Relaxed structures from a DFT study of interstitial H in amorphous In-Ga-Zn oxide (In:Ga:Zn = 4:1:1)

They can include metastable forms and reference structures, such as a clean host or a free molecule. Learned potentials proposed many of the starting structures, and made any amorphous part.

A periodic cell (Ga12HIn48O102Zn12, charge +1), relaxed in HSE06:
175
Lattice="13.1748 0 0 0 13.1748 0 0 0 13.1748" pbc="T T T"
In 1.161 4.092 0.012
O 1.926 10.659 0.125
In 8.89 4.807 0.203
O 10.225 3.105 0.466
Ga 1.343 6.913 0.548
Ga 11.4 10.06 0.526
In 4.554 4.706 0.628
O 12.703 8.693 0.624
O 1.866 2.176 0.747
O 9.645 9.838 0.747
In 5.633 12.473 0.669
Zn 9.69 1.186 0.909
O 2.506 5.396 0.963
O 9.941 6.639 1.034
Zn 0.675 11.952 1.097
Ga 6.705 2.257 1.212
O 3.982 8.562 1.284
O 7.489 8.23 1.606
Ga 3.061 10.137 1.555
O 7.439 11.921 1.809
O 12.283 10.908 1.913
O 5.505 3.462 1.998
O 4.464 11.234 1.997
In 11.472 2.865 2.076
O 11.166 0.86 2.249
O 8.319 1.955 2.236
O 8.146 4.965 2.229
O 1.418 7.653 2.18
O 5.734 0.824 2.313
O 4.838 6.125 2.267
Ga 0.241 9.135 2.396
In 8.458 10.243 2.45
O 0.041 3.719 2.589
In 5.609 8.144 2.572
O 0.759 13.138 2.741
In 1.314 1.98 2.774
In 8.835 6.891 2.799
O 1.655 10.366 2.756
In 2.936 6.629 3.12
In 7.954 0.185 3.24
In 6.271 4.892 3.299
In 11.64 12.348 3.32
Zn 8.89 3.563 3.437
O 3.176 2.475 3.47
O 6.495 9.771 3.612
Ga 4.585 1.308 3.663
O 9.304 8.755 3.735
O 9.587 11.937 3.671
In 5.319 11.445 3.937
O 12.649 8.569 3.956
O 10.702 3.236 4.069
O 6.809 6.918 4.117
In 1.682 11.987 4.248
O 4.098 7.961 4.338
O 3.771 12.844 4.3
O 9.88 6.049 4.411
O 1.925 5.55 4.528
In 12.55 4.12 4.741
O 7.622 4.109 4.793
O 6.78 12.643 4.768
O 0.797 2.566 4.872
O 4.777 4.773 4.941
In 2.889 3.753 5.049
In 11.162 7.486 4.979
O 12.729 11.527 4.98
In 7.624 8.71 5.072
O 5.34 1.996 5.179
O 8.747 1.059 5.428
O 2.16 10.37 5.546
Zn 9.096 12.154 5.589
In 5.25 6.635 5.733
In 0.26 9.512 5.67
O 1.731 0.14 5.92
Zn 6.096 3.685 5.937
Zn 8.606 5.601 5.887
O 12.421 5.839 5.877
O 8.143 10.481 6.048
O 4.813 11.016 6.111
In 9.976 2.495 6.234
In 3.706 9.149 6.153
In 6.755 0.935 6.324
Ga 0.594 1.501 6.359
O 11.449 8.911 6.431
O 5.931 8.554 6.548
In 1.475 6.117 6.62
O 8.77 7.693 6.574
In 3.567 12.678 6.617
O 12.122 0.704 6.686
O 11.897 3.223 6.698
O 2.052 4.121 6.857
O 6.73 5.735 7.029
O 3.614 7.053 7.014
O 0.835 7.996 6.991
In 12.266 11.918 7.145
O 9.386 4.305 7.249
O 10.232 11.666 7.168
In 9.61 9.576 7.332
In 6.494 10.792 7.373
O 6.557 2.784 7.602
O 5.007 0.564 7.656
O 7.426 12.717 7.801
In 11.664 4.933 7.865
O 0.271 10.412 7.871
In 7.226 7.625 8.057
O 9.809 1.358 8.205
O 0.902 1.751 8.231
O 3.302 9.341 8.318
In 12.409 8.295 8.386
O 2.563 12.17 8.378
Zn 4.796 2.368 8.496
In 7.6 4.367 8.54
O 0.568 5.588 8.607
O 7.733 9.611 8.635
Zn 9.214 12.497 8.62
In 11.878 1.631 8.666
Ga 1.937 10.467 8.741
O 11.098 6.622 8.808
Ga 3.93 7.666 8.78
In 1.408 3.684 8.897
O 10.76 9.391 9.008
O 3.38 3.318 9.206
O 5.626 11.39 9.29
Ga 6.115 13.169 9.252
O 8.071 6.281 9.436
O 12.141 3.513 9.524
O 12.484 12.943 9.541
In 1.37 0.073 9.6
O 5.649 7.851 9.585
Ga 9.078 1.742 9.85
O 3.15 6.502 9.884
O 5.927 4.502 10.095
O 5.274 1.385 10.232
O 8.337 3.321 10.242
O 0.238 8.276 10.224
O 7.737 0.548 10.256
In 9.846 6.527 10.443
O 9.647 11.838 10.438
In 1.163 6.485 10.534
In 6.426 9.961 10.536
O 1.717 10.905 10.554
In 3.851 4.644 10.697
O 10.65 1.502 10.812
In 10.04 9.82 10.816
In 6.451 6.343 10.937
O 1.947 1.266 11.12
O 1.708 4.547 11.146
O 8.112 9.074 11.306
In 6.516 2.709 11.352
In 11.299 3.344 11.513
In 11.415 12.708 11.469
Zn 3.85 1.367 11.717
O 10.488 5.151 11.832
O 10.525 7.973 11.777
In 0.637 9.556 11.848
O 4.571 9.631 11.798
Zn 3.17 11.336 11.814
O 11.824 10.581 11.953
In 8.134 12.595 12.01
O 4.406 3.243 12.238
O 4.779 6.163 12.244
O 8.012 6.342 12.206
O 6.586 11.327 12.219
O 1.966 7.822 12.257
H 5.098 9.996 12.527
Ga 0.88 1.311 12.617
Zn 3.912 7.886 12.579
O 3.987 12.835 12.589
O 12.849 2.739 12.663
O 13.127 12.955 12.739
O 6.798 0.992 12.965
O 0.007 5.903 12.981
O 9.895 12.897 12.958
O 7.205 3.604 13.075
Zn 11.501 6.792 13.088
In 8.683 8.121 13.075

A periodic cell (Ga12HIn48O102Zn12, charge -1), relaxed in r2SCAN:
175
Lattice="13.1748 0 0 0 13.1748 0 0 0 13.1748" pbc="T T T"
O 6.936 3.781 0.098
In 1.212 4.107 0.084
O 1.886 10.65 0.132
In 8.88 4.759 0.263
O 10.142 3.052 0.421
Ga 11.361 10.027 0.435
Ga 1.392 6.935 0.547
In 4.748 4.708 0.617
O 12.602 8.605 0.626
O 1.916 2.146 0.732
O 9.594 9.834 0.661
In 5.601 12.448 0.659
Zn 9.634 1.161 0.896
O 2.593 5.436 0.991
O 9.956 6.66 1.022
Zn 0.631 11.942 1.032
Ga 6.638 2.247 1.321
O 3.918 8.5 1.301
Ga 3.033 10.11 1.55
O 7.486 8.198 1.575
O 7.429 11.931 1.816
In 11.552 2.843 1.928
O 12.254 10.876 1.861
O 4.44 11.206 2.006
O 11.139 0.85 2.201
O 5.41 3.389 2.171
O 1.373 7.636 2.199
O 5.712 0.783 2.33
O 8.303 1.978 2.252
O 8.184 4.946 2.276
O 4.928 6.116 2.264
Ga 0.193 9.135 2.367
In 8.475 10.25 2.4
O 0.102 3.766 2.479
In 5.606 8.16 2.545
O 0.724 13.126 2.695
In 1.319 1.971 2.762
In 8.853 6.904 2.778
O 1.631 10.351 2.763
In 2.958 6.598 3.066
In 8.011 0.182 3.247
In 6.301 4.864 3.348
In 11.667 12.344 3.293
O 3.165 2.47 3.488
Zn 8.976 3.56 3.478
O 6.513 9.782 3.584
Ga 4.608 1.358 3.677
O 9.347 8.774 3.696
O 9.611 11.919 3.671
In 5.33 11.467 3.934
O 10.8 3.204 3.994
O 12.644 8.598 3.954
O 6.853 6.918 4.134
In 1.677 12.02 4.237
O 9.949 6.019 4.333
O 4.122 7.957 4.324
O 3.779 12.881 4.309
O 1.941 5.531 4.518
In 12.59 4.177 4.677
O 0.769 2.566 4.811
O 7.653 4.074 4.806
O 6.785 12.685 4.756
O 4.796 4.781 4.992
In 11.181 7.486 4.967
In 7.664 8.731 5.036
O 12.739 11.553 4.986
In 2.915 3.735 5.084
O 5.34 2.057 5.212
O 8.805 1.063 5.391
O 2.2 10.423 5.537
Zn 9.129 12.195 5.607
In 5.282 6.663 5.736
In 0.292 9.549 5.663
Zn 8.656 5.621 5.803
O 1.71 0.201 5.908
O 12.447 5.87 5.867
Zn 6.14 3.746 6.024
O 8.18 10.502 6.007
In 3.727 9.178 6.144
O 4.855 11.043 6.115
In 10.12 2.43 6.234
In 6.795 0.981 6.305
Ga 0.546 1.57 6.366
O 11.502 8.914 6.413
O 8.842 7.687 6.498
In 1.494 6.106 6.642
O 5.994 8.606 6.554
In 3.579 12.729 6.597
O 12.059 0.744 6.662
O 12.04 3.235 6.694
O 2.003 4.07 6.868
O 6.786 5.729 6.997
O 3.632 7.062 7.005
O 0.881 8.012 6.972
O 9.515 4.347 7.058
O 10.218 11.755 7.201
In 12.269 11.96 7.235
In 9.705 9.632 7.258
In 6.565 10.762 7.396
O 5.035 0.624 7.66
O 6.676 2.806 7.661
O 7.434 12.708 7.709
O 0.326 10.425 7.823
In 11.676 4.919 7.871
In 7.298 7.664 8.024
O 0.915 1.697 8.245
O 9.798 1.46 8.255
O 3.331 9.364 8.3
In 12.437 8.285 8.392
O 2.625 12.19 8.367
Zn 4.888 2.41 8.547
In 7.809 4.417 8.497
O 0.605 5.605 8.623
O 7.995 9.598 8.646
In 11.883 1.621 8.733
Ga 1.97 10.489 8.728
Zn 9.183 12.657 8.664
O 11.115 6.615 8.83
Ga 3.92 7.68 8.784
In 1.416 3.642 8.975
O 10.88 9.531 8.966
Ga 6.152 0.01 9.202
O 3.462 3.403 9.17
O 5.722 11.379 9.275
O 8.102 6.354 9.395
O 12.463 12.844 9.448
O 5.655 7.837 9.474
In 1.37 0.004 9.644
O 12.355 3.496 9.57
O 9.386 3.879 9.834
O 3.156 6.502 9.888
Ga 9.116 2.022 9.974
O 7.847 0.575 10.055
O 6.137 4.434 10.161
O 0.337 8.293 10.172
O 5.29 1.345 10.269
O 9.558 11.729 10.444
In 9.868 6.238 10.469
In 9.528 9.63 10.463
O 1.675 11.027 10.516
In 1.164 6.46 10.592
In 3.928 4.688 10.703
O 10.759 1.462 10.778
In 6.063 9.99 10.778
In 6.522 6.445 10.898
O 1.887 1.362 11.08
O 1.772 4.51 11.182
O 7.696 8.83 11.308
H 8.309 2.523 11.435
In 11.383 12.577 11.415
In 6.444 2.695 11.507
In 11.339 3.36 11.481
O 10.355 7.999 11.62
O 4.235 9.607 11.586
Zn 3.792 1.354 11.701
In 0.649 9.591 11.792
Zn 3.227 11.248 11.845
In 8.125 12.689 11.9
O 10.712 5.202 12.029
O 11.925 10.576 11.952
O 8.115 6.194 12.143
O 4.378 3.229 12.238
O 4.838 6.205 12.209
O 6.585 11.433 12.219
O 1.961 7.848 12.253
Zn 3.934 7.963 12.507
Ga 0.852 1.341 12.616
O 3.916 12.847 12.602
O 13.113 12.976 12.688
O 12.803 2.766 12.818
O 0.081 5.928 12.921
O 9.869 12.902 12.92
O 6.765 1.035 13.015
In 8.674 8.062 13.024
Zn 11.532 6.837 13.071

A periodic cell (Ga12HIn48O102Zn12, charge -1), relaxed in HSE06:
175
Lattice="13.1748 0 0 0 13.1748 0 0 0 13.1748" pbc="T T T"
In 1.235 4.103 0.019
O 6.964 3.78 0.092
O 1.882 10.646 0.127
In 8.876 4.778 0.259
Ga 11.368 10.022 0.448
O 10.161 3.092 0.48
Ga 1.388 6.908 0.545
In 4.727 4.723 0.611
O 12.598 8.601 0.645
O 9.599 9.835 0.657
In 5.601 12.475 0.663
O 1.873 2.165 0.751
Zn 9.663 1.186 0.894
O 2.591 5.414 0.964
O 9.937 6.675 1.002
Zn 0.619 11.939 1.042
Ga 6.631 2.258 1.32
O 3.938 8.528 1.292
O 7.473 8.217 1.547
Ga 3.043 10.126 1.539
O 12.251 10.872 1.877
O 7.408 11.937 1.85
In 11.511 2.853 2.01
O 4.437 11.232 1.996
O 5.42 3.434 2.146
O 11.158 0.851 2.218
O 1.405 7.641 2.181
O 5.688 0.814 2.321
O 8.291 1.968 2.257
O 8.183 4.987 2.269
O 4.909 6.137 2.253
Ga 0.21 9.124 2.367
In 8.435 10.243 2.361
In 5.61 8.163 2.534
O 0.057 3.703 2.604
O 1.636 10.352 2.745
O 0.745 13.122 2.722
In 1.316 1.963 2.784
In 8.865 6.94 2.766
In 2.97 6.631 3.077
In 8.019 0.183 3.255
In 6.298 4.901 3.328
In 11.667 12.335 3.305
O 3.157 2.457 3.508
Zn 8.927 3.563 3.456
O 6.479 9.779 3.58
Ga 4.595 1.335 3.694
O 9.283 8.817 3.656
O 9.619 11.964 3.689
In 5.34 11.474 3.916
O 10.735 3.204 4.038
O 12.686 8.572 3.961
O 6.847 6.933 4.124
In 1.689 11.985 4.237
O 9.955 6.077 4.325
O 4.136 7.965 4.323
O 3.792 12.856 4.311
O 1.992 5.563 4.525
In 12.552 4.059 4.75
O 6.772 12.701 4.74
O 7.639 4.114 4.791
O 0.795 2.526 4.887
O 4.808 4.793 4.973
In 11.296 7.405 4.978
In 7.648 8.748 5.022
O 12.746 11.535 4.984
In 2.93 3.761 5.063
O 5.332 2.05 5.217
O 8.767 1.085 5.423
O 2.202 10.372 5.513
Zn 9.126 12.203 5.615
In 5.282 6.667 5.728
In 0.288 9.546 5.674
Zn 8.639 5.669 5.787
O 1.767 0.129 5.912
O 12.472 5.789 5.869
Zn 6.143 3.745 5.999
O 8.172 10.503 6.005
In 3.751 9.181 6.135
O 4.869 11.04 6.129
In 6.769 0.968 6.305
In 9.996 2.495 6.273
Ga 0.62 1.467 6.386
O 11.489 8.874 6.394
O 8.795 7.697 6.491
In 1.513 6.108 6.626
O 5.985 8.611 6.552
In 3.609 12.694 6.621
O 12.139 0.692 6.706
O 11.932 3.201 6.736
O 2.068 4.103 6.862
O 6.751 5.746 7.009
O 3.635 7.081 6.987
O 0.823 7.977 6.962
O 9.459 4.393 7.059
In 9.699 9.605 7.223
O 10.219 11.732 7.2
In 12.256 11.925 7.268
In 6.579 10.756 7.406
O 6.668 2.817 7.646
O 5.036 0.614 7.674
O 7.43 12.705 7.701
O 0.328 10.411 7.823
In 11.689 4.902 7.895
In 7.284 7.667 8.021
O 9.811 1.452 8.248
O 0.954 1.703 8.248
O 3.315 9.354 8.287
In 12.421 8.27 8.395
O 2.615 12.187 8.38
In 7.778 4.436 8.491
Zn 4.904 2.412 8.56
O 0.619 5.59 8.607
O 8.009 9.588 8.622
In 11.893 1.626 8.695
Ga 1.969 10.485 8.733
Zn 9.187 12.65 8.661
O 11.125 6.59 8.838
Ga 3.943 7.684 8.763
In 1.444 3.652 8.932
O 10.864 9.508 8.935
Ga 6.169 0.01 9.201
O 3.463 3.386 9.194
O 5.76 11.376 9.291
O 8.093 6.362 9.395
O 12.359 3.488 9.548
O 5.662 7.82 9.471
O 12.473 12.863 9.468
In 1.369 0.008 9.649
O 9.337 3.865 9.808
O 3.18 6.496 9.857
O 7.867 0.562 10.043
Ga 9.126 2.019 9.961
O 6.128 4.437 10.163
O 0.321 8.282 10.172
O 5.327 1.353 10.272
In 9.518 9.635 10.429
O 9.579 11.724 10.449
In 9.853 6.25 10.459
In 1.204 6.479 10.539
O 1.669 11.008 10.515
In 3.933 4.688 10.699
O 10.764 1.48 10.77
In 6.069 10.028 10.826
In 6.513 6.433 10.891
O 1.9 1.319 11.105
O 1.779 4.547 11.158
O 7.708 8.882 11.305
H 8.309 2.497 11.445
In 11.387 12.582 11.424
In 6.457 2.712 11.514
In 11.355 3.368 11.456
O 10.335 8.004 11.592
O 4.248 9.611 11.59
Zn 3.814 1.349 11.691
In 0.648 9.583 11.789
Zn 3.216 11.248 11.847
In 8.131 12.714 11.891
O 10.679 5.186 11.998
O 11.951 10.587 11.979
O 8.095 6.216 12.143
O 4.386 3.243 12.236
O 4.834 6.202 12.199
O 1.942 7.827 12.246
O 6.611 11.46 12.247
Zn 3.922 7.968 12.509
Ga 0.843 1.343 12.621
O 3.941 12.84 12.588
O 13.094 12.992 12.713
O 12.829 2.79 12.753
O 9.864 12.936 12.901
O 6.76 1.045 13.019
O 0.058 5.893 12.99
In 8.672 8.077 13.004
Zn 11.525 6.819 13.074

A periodic cell (Ga12HIn48O102Zn12, charge -1), relaxed in r2SCAN:
175
Lattice="13.1748 0 0 0 13.1748 0 0 0 13.1748" pbc="T T T"
In 1.05 4.106 0.103
In 8.888 4.802 0.189
O 1.892 10.589 0.151
O 10.796 12.126 0.195
O 10.189 3.07 0.411
Ga 11.374 10.247 0.43
H 9.852 12.121 0.394
Ga 1.327 6.945 0.523
In 4.507 4.743 0.614
O 12.61 8.705 0.575
Zn 9.475 1.226 0.723
O 1.931 2.179 0.696
In 5.483 12.448 0.692
O 9.664 9.745 0.821
O 2.456 5.421 0.992
O 9.947 6.615 1.035
Zn 0.707 11.955 1.012
Ga 6.582 2.287 1.222
O 3.881 8.463 1.331
O 7.465 8.203 1.631
Ga 3.022 10.078 1.584
O 7.394 11.898 1.835
O 12.376 10.855 1.925
In 11.456 2.768 2.018
O 5.4 3.467 2.017
O 4.429 11.167 2.046
O 10.879 0.828 2.196
O 8.202 2.022 2.243
O 8.116 4.947 2.225
O 1.299 7.637 2.179
O 4.819 6.109 2.291
O 5.695 0.777 2.366
O 0.039 3.736 2.36
Ga 0.163 9.163 2.367
In 8.444 10.215 2.478
In 5.572 8.135 2.575
In 1.314 1.982 2.705
O 0.68 13.145 2.658
In 8.818 6.861 2.797
O 1.665 10.312 2.834
In 2.883 6.653 3.083
In 7.979 0.202 3.211
In 11.614 12.339 3.223
In 6.247 4.865 3.315
Zn 8.896 3.556 3.438
O 3.16 2.453 3.468
O 6.491 9.748 3.628
Ga 4.573 1.3 3.703
O 9.576 11.876 3.657
O 9.313 8.707 3.782
O 12.595 8.579 3.946
O 10.735 3.221 4.022
In 5.339 11.448 3.96
O 6.781 6.894 4.137
In 1.633 12.016 4.227
O 3.747 12.831 4.313
O 9.876 5.985 4.399
O 4.059 7.953 4.355
O 1.872 5.523 4.496
O 0.687 2.561 4.717
In 12.554 4.209 4.666
O 7.611 4.073 4.798
O 6.809 12.658 4.777
O 12.711 11.551 4.949
In 2.869 3.732 5.046
O 4.755 4.742 4.977
In 11.071 7.53 4.967
In 7.599 8.684 5.1
O 5.314 1.997 5.221
O 8.787 1.034 5.417
In 0.259 9.521 5.633
O 2.159 10.452 5.603
Zn 9.088 12.137 5.573
In 5.233 6.614 5.759
O 1.68 0.244 5.878
Zn 8.613 5.555 5.886
O 12.387 5.891 5.859
Zn 6.1 3.685 5.987
O 8.115 10.485 6.043
O 4.839 11.014 6.129
In 10.102 2.407 6.215
In 3.687 9.155 6.156
In 6.779 0.926 6.349
Ga 0.523 1.626 6.329
O 11.443 8.94 6.427
O 12.048 0.754 6.638
O 12.005 3.242 6.647
In 1.45 6.087 6.628
O 8.794 7.653 6.56
O 5.918 8.529 6.569
In 3.528 12.686 6.576
O 1.847 4.003 6.783
O 6.76 5.686 7.017
O 3.573 6.991 7.021
O 0.856 8.002 6.95
In 12.281 11.954 7.13
O 9.454 4.261 7.227
O 10.227 11.69 7.156
In 9.607 9.588 7.33
In 6.498 10.772 7.458
O 5 0.547 7.646
O 6.586 2.751 7.633
In 11.651 4.93 7.839
O 0.262 10.398 7.836
O 7.44 12.727 7.871
In 7.241 7.619 8.08
O 9.819 1.338 8.24
O 0.877 1.71 8.235
O 3.301 9.317 8.303
O 2.556 12.142 8.324
In 12.407 8.325 8.361
Zn 4.752 2.343 8.469
In 7.656 4.336 8.555
O 0.547 5.554 8.597
O 7.822 9.591 8.636
Zn 9.236 12.48 8.647
In 11.896 1.588 8.707
Ga 1.928 10.44 8.718
O 11.096 6.641 8.784
Ga 3.896 7.631 8.794
In 1.373 3.63 8.949
O 3.416 3.487 9.026
O 10.773 9.448 9.012
Ga 6.09 0.011 9.292
O 5.629 11.398 9.341
O 8.092 6.258 9.435
O 12.514 12.851 9.433
O 12.104 3.497 9.53
O 5.626 7.74 9.513
In 1.422 13.165 9.661
Ga 9.106 1.728 9.896
O 3.083 6.48 9.891
O 5.952 4.473 10.096
O 0.306 8.268 10.142
O 5.158 1.389 10.213
O 7.636 0.713 10.332
O 8.464 3.365 10.28
In 9.87 6.489 10.444
O 1.692 10.963 10.515
O 9.632 11.921 10.498
In 1.096 6.434 10.573
In 3.826 4.648 10.678
In 9.879 9.841 10.764
In 6.232 10.093 10.843
O 10.698 1.397 10.856
In 6.434 6.353 10.931
O 1.982 1.407 11.005
O 1.659 4.476 11.153
In 6.482 2.721 11.328
O 7.969 9.111 11.362
In 11.528 12.572 11.369
In 11.265 3.309 11.528
O 4.391 9.614 11.645
O 10.44 8.001 11.744
Zn 3.88 1.348 11.808
O 10.513 5.147 11.848
In 0.643 9.536 11.797
O 11.883 10.45 11.762
Zn 3.248 11.175 11.834
O 4.355 3.281 12.222
O 4.748 6.198 12.236
O 7.996 6.336 12.207
O 1.954 7.822 12.234
O 6.595 11.593 12.252
In 8.065 13.001 12.253
Ga 0.963 1.332 12.538
Zn 3.931 7.985 12.506
O 0.134 12.907 12.56
O 12.821 2.667 12.692
O 3.767 12.808 12.655
O 13.156 5.958 12.892
O 6.301 1.135 12.953
O 7.189 3.606 13.076
Zn 11.52 6.985 13.144
In 8.657 8.117 13.081

A periodic cell (Ga12HIn48O102Zn12, charge -1), relaxed in HSE06:
175
Lattice="13.1748 0 0 0 13.1748 0 0 0 13.1748" pbc="T T T"
Zn 11.522 7.024 0.003
O 1.888 10.583 0.147
In 8.885 4.818 0.187
O 10.767 12.124 0.179
H 9.818 12.059 0.306
Ga 11.372 10.259 0.438
O 10.215 3.089 0.454
Ga 1.31 6.92 0.516
In 4.488 4.772 0.61
O 12.597 8.708 0.6
Zn 9.514 1.22 0.716
O 1.871 2.21 0.728
In 5.46 12.469 0.717
O 9.664 9.745 0.823
O 2.441 5.402 0.951
O 9.934 6.62 1.021
Zn 0.703 11.954 1.035
Ga 6.573 2.291 1.226
O 3.9 8.485 1.332
O 7.468 8.22 1.627
Ga 3.024 10.085 1.575
O 12.366 10.862 1.934
O 7.346 11.882 1.916
O 5.414 3.515 1.989
O 4.415 11.181 2.049
In 11.393 2.775 2.096
O 10.908 0.817 2.212
O 8.116 4.973 2.225
O 1.325 7.652 2.153
O 5.656 0.81 2.341
O 8.187 2.003 2.253
O 4.801 6.134 2.28
Ga 0.166 9.161 2.364
O 13.136 3.681 2.542
In 8.435 10.208 2.473
In 5.585 8.143 2.568
In 1.29 1.992 2.74
O 0.706 13.149 2.697
In 8.829 6.878 2.787
O 1.657 10.321 2.811
In 2.9 6.713 3.087
In 8.004 0.194 3.22
In 11.615 12.328 3.241
In 6.243 4.901 3.297
Zn 8.839 3.55 3.429
O 3.145 2.442 3.481
O 6.479 9.735 3.635
Ga 4.554 1.281 3.711
O 9.584 11.896 3.675
O 9.293 8.718 3.764
O 12.622 8.559 3.947
In 5.372 11.45 3.935
O 10.654 3.202 4.078
O 6.777 6.901 4.128
In 1.66 11.984 4.223
O 4.083 7.976 4.346
O 3.773 12.803 4.316
O 9.882 6.016 4.39
O 1.932 5.574 4.488
In 12.496 4.106 4.718
O 0.74 2.556 4.823
O 7.593 4.11 4.793
O 6.805 12.675 4.76
O 12.72 11.533 4.948
In 2.88 3.774 5.008
O 4.769 4.76 4.954
In 11.127 7.489 4.963
In 7.601 8.682 5.092
O 5.302 1.986 5.218
O 8.753 1.051 5.445
In 0.261 9.512 5.633
O 2.161 10.401 5.573
Zn 9.069 12.142 5.593
O 12.404 5.827 5.847
In 5.235 6.622 5.751
O 1.743 0.167 5.875
Zn 8.595 5.591 5.881
Zn 6.09 3.68 5.957
O 8.118 10.471 6.032
In 3.716 9.163 6.145
O 4.861 11.008 6.138
In 6.752 0.918 6.339
Ga 0.599 1.512 6.339
In 9.968 2.476 6.261
O 11.437 8.917 6.407
In 1.455 6.106 6.586
O 8.773 7.644 6.552
O 5.925 8.528 6.562
In 3.571 12.652 6.593
O 12.13 0.705 6.67
O 11.893 3.211 6.685
O 1.985 4.091 6.792
O 0.81 7.982 6.944
O 6.727 5.707 7.035
O 3.577 7.034 6.992
In 12.264 11.915 7.12
O 9.385 4.296 7.248
O 10.227 11.667 7.161
In 9.604 9.567 7.309
In 6.517 10.748 7.46
O 6.573 2.764 7.607
O 5.007 0.534 7.663
O 0.259 10.397 7.836
O 7.441 12.702 7.814
In 11.666 4.909 7.857
In 7.241 7.615 8.077
O 9.832 1.346 8.245
O 0.919 1.745 8.217
O 3.284 9.326 8.287
O 2.552 12.153 8.331
In 12.399 8.312 8.352
Zn 4.79 2.338 8.486
In 7.607 4.356 8.556
O 0.552 5.538 8.574
O 7.843 9.569 8.604
In 11.907 1.609 8.657
Ga 1.924 10.453 8.721
Zn 9.224 12.47 8.656
O 11.12 6.614 8.779
Ga 3.913 7.651 8.764
In 1.438 3.663 8.87
O 10.747 9.373 8.997
O 3.435 3.432 9.096
Ga 6.137 13.17 9.276
O 5.681 11.387 9.355
O 12.066 3.486 9.523
O 8.094 6.264 9.453
O 5.629 7.735 9.494
O 12.543 12.921 9.474
In 1.433 0.025 9.648
O 3.093 6.487 9.841
Ga 9.097 1.698 9.901
O 5.933 4.528 10.101
O 0.287 8.265 10.136
O 5.257 1.399 10.22
O 8.333 3.284 10.242
O 7.724 0.535 10.268
In 9.888 6.495 10.416
In 1.125 6.46 10.511
O 1.69 10.952 10.514
O 9.734 11.873 10.455
In 3.832 4.681 10.674
In 9.911 9.83 10.755
O 10.654 1.404 10.898
In 6.427 6.393 10.932
In 6.245 10.143 10.907
O 2.013 1.362 11.044
O 1.673 4.527 11.114
In 6.455 2.799 11.349
O 7.985 9.156 11.366
In 11.537 12.579 11.37
In 11.265 3.296 11.523
O 10.427 7.982 11.736
O 4.407 9.623 11.655
Zn 3.927 1.336 11.786
O 10.406 5.084 11.785
In 0.647 9.536 11.788
O 11.905 10.441 11.782
Zn 3.238 11.176 11.834
O 4.355 3.313 12.217
O 4.73 6.21 12.225
O 1.929 7.81 12.227
O 7.925 6.36 12.263
O 6.608 11.603 12.329
In 8.014 13.066 12.278
Zn 3.913 7.999 12.513
Ga 0.963 1.325 12.553
O 12.86 2.697 12.615
O 0.108 12.923 12.606
O 3.785 12.804 12.651
O 6.267 1.162 12.938
O 13.121 5.933 12.938
O 7.236 3.581 13.087
In 8.648 8.129 13.071
In 1.092 4.11 13.164
